Relaxed structures from a DFT study of atomic N adsorbed on bare α-Al2O3(0001)

They can include metastable forms and reference structures, such as a clean host or a free molecule. Learned potentials proposed many of the starting structures, and made any amorphous part.

A slab (Al56NO84, net moment 3 μB), relaxed in r2SCAN+rVV10 with the first 35 atoms held:
141
Lattice="12.5758 0 0 -6.2879 10.891 0 0 0 24" pbc="T T F"
Al 0.001 0 5
Al 8.085 1.556 5
Al 3.594 3.112 5
Al -0.897 4.668 5
Al 7.187 6.224 5
Al 2.696 7.78 5
Al -1.796 9.335 5
O 11.002 0.59 5.137
O 1.299 1.069 5.137
O 3.871 1.453 5.137
O 6.511 2.146 5.137
O 9.383 2.625 5.137
O -0.621 3.009 5.137
O 2.019 3.702 5.137
O 4.892 4.181 5.137
O 7.464 4.565 5.137
O -2.472 5.258 5.137
O 0.401 5.737 5.137
O 2.972 6.121 5.137
O 5.612 6.814 5.137
O -4.091 7.293 5.137
O -1.519 7.677 5.137
O 1.121 8.369 5.137
O 3.994 8.848 5.137
O 6.565 9.233 5.137
O -3.37 9.925 5.137
O -0.498 10.404 5.137
O 2.074 10.789 5.137
Al 5.391 1.038 6.002
Al 0.899 2.594 6.002
Al 8.984 4.149 6.002
Al 4.492 5.705 6.002
Al 0.001 7.261 6.002
Al -4.49 8.817 6.002
Al 3.594 10.373 6.002
Al 2.696 0.518 6.284
Al 10.78 2.075 6.283
Al 6.289 3.631 6.284
Al 1.798 5.187 6.284
Al -2.694 6.743 6.284
Al 5.391 8.298 6.284
Al 0.899 9.854 6.283
O 4.279 0.065 7.279
O 6.793 0.561 7.281
O 9.593 0.934 7.281
O -0.214 1.618 7.282
O 2.301 2.118 7.282
O 5.103 2.491 7.282
O 7.87 3.173 7.282
O 10.386 3.672 7.282
O 0.611 4.046 7.282
O 3.379 4.73 7.282
O 5.894 5.229 7.282
O 8.697 5.599 7.279
O -1.112 6.285 7.282
O 1.402 6.785 7.282
O 4.204 7.157 7.282
O 6.971 7.842 7.28
O -3.088 8.34 7.28
O -0.287 8.713 7.282
O 2.479 9.397 7.282
O 4.993 9.897 7.279
O -4.778 10.27 7.28
Al 8.085 1.556 8.177
Al 3.595 3.113 8.177
Al -0.897 4.668 8.177
Al 7.19 6.225 8.173
Al 2.695 7.78 8.177
Al -1.798 9.338 8.173
Al -6.287 10.888 8.173
Al 5.392 1.038 8.582
Al 0.899 2.592 8.582
Al 8.983 4.148 8.582
Al 4.493 5.706 8.582
Al 0 7.262 8.582
Al -4.491 8.817 8.598
Al 3.593 10.373 8.582
O 8.374 0.104 9.479
O 11.173 0.477 9.479
O 1.116 0.975 9.478
O 3.884 1.66 9.479
O 6.684 2.033 9.479
O 9.199 2.532 9.479
O -0.608 3.215 9.479
O 2.192 3.588 9.479
O 4.708 4.089 9.479
O 7.476 4.769 9.479
O -2.3 5.143 9.479
O 0.215 5.645 9.479
O 2.985 6.328 9.479
O 5.786 6.702 9.478
O 8.301 7.188 9.466
O -1.509 7.883 9.478
O 1.293 8.256 9.479
O 3.809 8.757 9.479
O 6.567 9.445 9.466
O -3.188 9.818 9.466
O -0.68 10.313 9.479
Al 2.697 0.512 10.47
Al 10.781 2.074 10.476
Al 6.29 3.633 10.476
Al 1.798 5.187 10.476
Al -2.7 6.745 10.47
Al 5.397 8.303 10.471
Al 0.898 9.855 10.477
Al 8.085 1.557 10.758
Al 3.593 3.11 10.758
Al -0.899 4.67 10.758
Al 7.193 6.229 10.752
Al 2.698 7.78 10.758
Al -1.802 9.338 10.752
Al 6.29 10.885 10.752
O 6.965 0.448 11.623
O 9.605 1.141 11.623
O -0.397 1.519 11.621
O 2.473 1.999 11.621
O 5.114 2.697 11.623
O 7.686 3.081 11.623
O -2.017 3.559 11.623
O 0.622 4.253 11.622
O 3.195 4.636 11.622
O 6.071 5.12 11.621
O 8.707 5.811 11.626
O -1.301 6.195 11.621
O 1.576 6.672 11.622
O 4.221 7.366 11.621
O 6.8 7.759 11.607
O -2.931 8.233 11.606
O -0.282 8.921 11.621
O 2.295 9.304 11.623
O 5.171 9.782 11.626
O -4.765 10.46 11.606
O -2.198 10.858 11.627
Al 0.899 2.592 11.748
Al 4.494 5.706 11.75
Al 0 7.262 11.748
Al 5.39 1.037 11.751
Al 8.984 4.151 11.753
Al 3.595 10.373 11.753
Al -4.49 8.817 11.935
N -4.493 8.827 14.072
